Relaxed crystal structures

Zr12Nb3Ni15In10Bi5 (C2), relaxed in revTPSS:
{"group": "C2", "cell": {"a": 13.669, "b": 6.096, "c": 21.475, "beta": 108.96}, "sites": [["Bi", "2a", 0, 0, 0], ["In", "4c", 0.2307, 0.5019, 0.0664], ["In", "4c", 0.4694, 0.0078, 0.1329], ["Bi", "4c", 0.6982, 0.5052, 0.1997], ["In", "4c", 0.9314, 0.0024, 0.2679], ["In", "4c", 0.1677, 0.5051, 0.3328], ["Bi", "4c", 0.3998, -0.0019, 0.399], ["In", "4c", 0.6324, 0.5069, 0.467], ["Nb", "2a", 0, 0.5004, 0], ["Zr", "4c", 0.2381, 0.007, 0.0656], ["Zr", "4c", 0.4606, 0.509, 0.1343], ["Zr", "4c", 0.7003, 0.0045, 0.2003], ["Zr", "4c", 0.9372, 0.5073, 0.2647], ["Nb", "4c", 0.161, 0.0091, 0.3347], ["Zr", "4c", 0.3995, 0.4992, 0.4007], ["Zr", "4c", 0.638, 0.0088, 0.4659], ["Ni", "4c", 0.3691, 0.2497, 0.0325], ["Ni", "4c", 0.597, 0.7589, 0.0975], ["Ni", "4c", 0.8332, 0.2566, 0.1665], ["Ni", "4c", 0.068, 0.7636, 0.2359], ["Ni", "4c", 0.2964, 0.2482, 0.3008], ["Ni", "4c", 0.5366, 0.7496, 0.3656], ["Ni", "4c", 0.7633, 0.2628, 0.431], ["Ni", "2b", 0, 0.752, 0.5]]}
